Relaxed structures from a DFT study of one Au atom on free-standing pristine monolayer h-BN

They can include metastable forms and reference structures, such as a clean host or a free molecule. Learned potentials proposed many of the starting structures, and made any amorphous part.

A slab (AuB36N36, net moment 1 μB), relaxed in r2SCAN+rVV10:
73
Lattice="14.9964 0 0 -7.4982 12.9873 0 0 0 14" pbc="T T F"
N 1.254 0.72 5.79
N 3.752 0.72 5.769
N 6.25 0.72 5.763
N 8.748 0.72 5.773
N 11.245 0.72 5.796
B 2.505 1.443 5.777
B 5.001 1.442 5.763
B 7.498 1.442 5.766
B 9.995 1.443 5.784
B 0.018 1.452 5.83
B 12.481 1.452 5.835
N 0.003 2.888 5.789
N 2.502 2.885 5.771
N 5 2.885 5.759
N 7.499 2.885 5.763
N 9.998 2.886 5.781
N 12.496 2.888 5.796
B -1.248 3.609 5.791
B 1.254 3.61 5.775
B 3.751 3.607 5.761
B 6.25 3.607 5.759
B 8.748 3.607 5.77
B 11.245 3.61 5.785
N -1.249 5.05 5.775
N 3.751 5.05 5.754
N 6.25 5.049 5.756
N 8.749 5.05 5.765
N 1.252 5.051 5.762
N 11.248 5.051 5.773
B -2.499 5.772 5.772
B 0.002 5.772 5.766
B 2.501 5.772 5.757
B 5 5.771 5.755
B 7.499 5.771 5.761
B 9.998 5.772 5.768
N -2.498 7.214 5.765
N 0.001 7.214 5.759
N 2.501 7.214 5.754
N 5 7.214 5.757
N 7.499 7.214 5.762
N 9.999 7.214 5.765
B -3.748 7.936 5.766
B -1.249 7.936 5.762
B 1.251 7.935 5.757
B 3.75 7.934 5.759
B 6.25 7.934 5.765
B 8.749 7.935 5.767
N -3.748 9.379 5.766
N -1.249 9.379 5.76
N 1.251 9.378 5.759
N 3.75 9.377 5.766
N 6.25 9.377 5.775
N 8.75 9.377 5.772
B -4.997 10.099 5.773
B -2.498 10.1 5.765
B 0.001 10.1 5.762
B 2.5 10.099 5.767
B 4.999 10.096 5.779
B 7.5 10.096 5.781
N -4.998 11.543 5.777
N -2.498 11.543 5.765
N 0.001 11.543 5.764
N 2.5 11.543 5.775
N 4.998 11.54 5.792
N 7.501 11.54 5.792
B 6.25 12.245 5.832
B -6.245 12.263 5.791
B -3.747 12.265 5.772
B -1.249 12.265 5.764
B 1.25 12.265 5.772
B 3.748 12.263 5.793
N 13.748 0.72 5.857
Au 13.743 0.724 8.246

A slab (AuB36N36, net moment 1 μB), relaxed in r2SCAN+rVV10:
73
Lattice="14.9964 0 0 -7.4982 12.9873 0 0 0 14" pbc="T T F"
N 1.239 0.727 5.845
N 3.743 0.727 5.792
N 6.24 0.727 5.787
N 8.738 0.727 5.779
N 11.236 0.727 5.765
N 13.733 0.727 5.768
B 4.993 1.449 5.79
B 7.489 1.448 5.785
B 9.987 1.448 5.773
B 12.483 1.449 5.766
B -0.027 1.458 5.807
B 2.506 1.458 5.823
N -0.012 2.894 5.767
N 2.491 2.895 5.779
N 4.99 2.892 5.787
N 7.489 2.891 5.784
N 9.987 2.891 5.775
N 12.486 2.892 5.766
B -1.263 3.616 5.765
B 1.24 3.615 5.774
B 3.742 3.616 5.781
B 6.24 3.613 5.786
B 8.738 3.613 5.782
B 11.236 3.613 5.772
N -1.26 5.057 5.765
N 1.24 5.056 5.768
N 3.74 5.057 5.774
N 6.239 5.056 5.783
N 8.738 5.056 5.783
N 11.237 5.056 5.775
B -2.51 5.778 5.773
B -0.01 5.778 5.769
B 2.49 5.778 5.772
B 4.99 5.778 5.779
B 7.489 5.777 5.784
B 9.987 5.777 5.782
N -2.509 7.22 5.779
N -0.01 7.22 5.773
N 2.49 7.22 5.772
N 4.989 7.22 5.776
N 7.488 7.22 5.783
N 9.988 7.22 5.785
B -3.759 7.941 5.785
B -1.26 7.942 5.779
B 1.24 7.942 5.775
B 3.739 7.942 5.774
B 6.239 7.941 5.779
B 8.738 7.94 5.787
N -3.758 9.384 5.788
N -1.26 9.385 5.785
N 1.24 9.385 5.778
N 3.739 9.385 5.773
N 6.238 9.384 5.775
N 8.738 9.384 5.787
B -5.008 10.102 5.791
B -2.509 10.106 5.79
B -0.01 10.106 5.783
B 2.489 10.106 5.775
B 4.989 10.105 5.773
B 7.487 10.102 5.782
N -5.007 11.546 5.793
N -2.509 11.549 5.793
N -0.01 11.549 5.785
N 2.489 11.549 5.774
N 4.989 11.549 5.769
N 7.486 11.546 5.781
B -6.259 12.252 5.824
B -3.757 12.27 5.797
B -1.259 12.271 5.79
B 1.24 12.271 5.78
B 3.738 12.271 5.769
B 6.236 12.269 5.776
Au 1.25 0.721 8.235

A slab (AuB36N36, net moment 1 μB), relaxed in r2SCAN+rVV10:
73
Lattice="14.9964 0 0 -7.4982 12.9873 0 0 0 14" pbc="T T F"
N 1.246 0.732 5.775
N 3.745 0.73 5.774
N 6.244 0.729 5.772
N 8.742 0.729 5.772
N 11.241 0.73 5.772
N 13.74 0.732 5.774
B -0.005 1.453 5.776
B 2.497 1.454 5.773
B 4.995 1.451 5.773
B 7.493 1.451 5.773
B 9.991 1.451 5.773
B 12.489 1.454 5.771
N -0.005 2.894 5.769
N 2.495 2.895 5.768
N 4.994 2.894 5.772
N 7.493 2.894 5.773
N 9.992 2.894 5.772
N 12.491 2.895 5.767
B -1.256 3.616 5.769
B 1.245 3.616 5.77
B 3.745 3.616 5.771
B 6.244 3.615 5.773
B 8.742 3.615 5.773
B 11.241 3.616 5.77
N -1.255 5.058 5.77
N 1.244 5.058 5.77
N 3.744 5.058 5.77
N 6.243 5.058 5.773
N 8.743 5.058 5.773
N 11.242 5.058 5.771
B -2.505 5.78 5.771
B -0.005 5.78 5.771
B 2.494 5.78 5.771
B 4.993 5.779 5.772
B 7.493 5.778 5.775
B 9.992 5.779 5.773
N -2.505 7.223 5.772
N -0.005 7.223 5.771
N 2.494 7.223 5.771
N 4.993 7.222 5.771
N 7.493 7.222 5.776
N 9.993 7.222 5.772
B -3.754 7.944 5.774
B -1.255 7.944 5.772
B 1.244 7.944 5.772
B 3.743 7.944 5.772
B 6.242 7.94 5.776
B 8.744 7.94 5.777
N -3.754 9.387 5.774
N -1.255 9.387 5.772
N 1.244 9.387 5.771
N 3.744 9.387 5.772
N 6.241 9.384 5.779
N 8.745 9.384 5.78
B -5.002 10.108 5.782
B -2.504 10.109 5.773
B -0.005 10.109 5.772
B 2.493 10.109 5.772
B 4.991 10.108 5.779
B 7.493 10.09 5.816
N -5.001 11.552 5.778
N -2.503 11.552 5.771
N -0.005 11.552 5.771
N 2.493 11.552 5.769
N 4.99 11.552 5.776
N 7.493 11.552 5.841
B -6.237 12.283 5.815
B -3.75 12.275 5.775
B -1.254 12.274 5.772
B 1.243 12.274 5.771
B 3.74 12.275 5.773
B 6.227 12.283 5.814
Au 7.482 11.569 8.233

A slab (AuB36N36, net moment 1 μB), relaxed in r2SCAN+rVV10:
73
Lattice="14.9964 0 0 -7.4982 12.9873 0 0 0 14" pbc="T T F"
Au 7.476 11.568 5.768
N 1.244 0.733 8.225
N 3.743 0.73 8.225
N 6.242 0.73 8.226
N 8.741 0.73 8.227
N 11.239 0.73 8.228
N 13.738 0.733 8.226
B -0.007 1.454 8.224
B 2.496 1.454 8.226
B 4.993 1.452 8.225
B 7.491 1.452 8.225
B 9.989 1.452 8.227
B 12.487 1.454 8.229
N -0.007 2.895 8.231
N 2.493 2.896 8.231
N 4.992 2.894 8.226
N 7.491 2.894 8.225
N 9.99 2.895 8.227
N 12.489 2.896 8.232
B -1.257 3.617 8.23
B 1.243 3.617 8.23
B 3.743 3.616 8.228
B 6.242 3.616 8.225
B 8.741 3.616 8.225
B 11.239 3.616 8.228
N -1.257 5.059 8.23
N 1.243 5.059 8.23
N 3.742 5.059 8.229
N 6.241 5.058 8.225
N 8.741 5.059 8.224
N 11.24 5.059 8.228
B -2.506 5.78 8.227
B -0.007 5.781 8.229
B 2.492 5.78 8.229
B 4.992 5.779 8.226
B 7.491 5.779 8.223
B 9.991 5.779 8.225
N -2.506 7.223 8.226
N -0.007 7.223 8.228
N 2.492 7.223 8.229
N 4.991 7.222 8.228
N 7.491 7.222 8.222
N 9.991 7.222 8.225
B -3.756 7.944 8.224
B -1.257 7.945 8.226
B 1.243 7.945 8.228
B 3.742 7.944 8.228
B 6.24 7.941 8.223
B 8.742 7.941 8.221
N -3.756 9.388 8.224
N -1.257 9.388 8.227
N 1.243 9.388 8.229
N 3.742 9.388 8.228
N 6.24 9.385 8.221
N 8.743 9.385 8.218
B -5.004 10.108 8.216
B -2.506 10.11 8.225
B -0.007 10.11 8.228
B 2.492 10.11 8.229
B 4.99 10.108 8.221
B 7.491 10.091 8.183
N -5.002 11.552 8.22
N -2.505 11.553 8.228
N -0.007 11.552 8.229
N 2.491 11.553 8.231
N 4.988 11.552 8.225
N 7.491 11.553 8.159
B -6.239 12.284 8.185
B -3.752 12.275 8.223
B -1.256 12.274 8.227
B 1.242 12.274 8.229
B 3.738 12.275 8.228
B 6.225 12.284 8.187
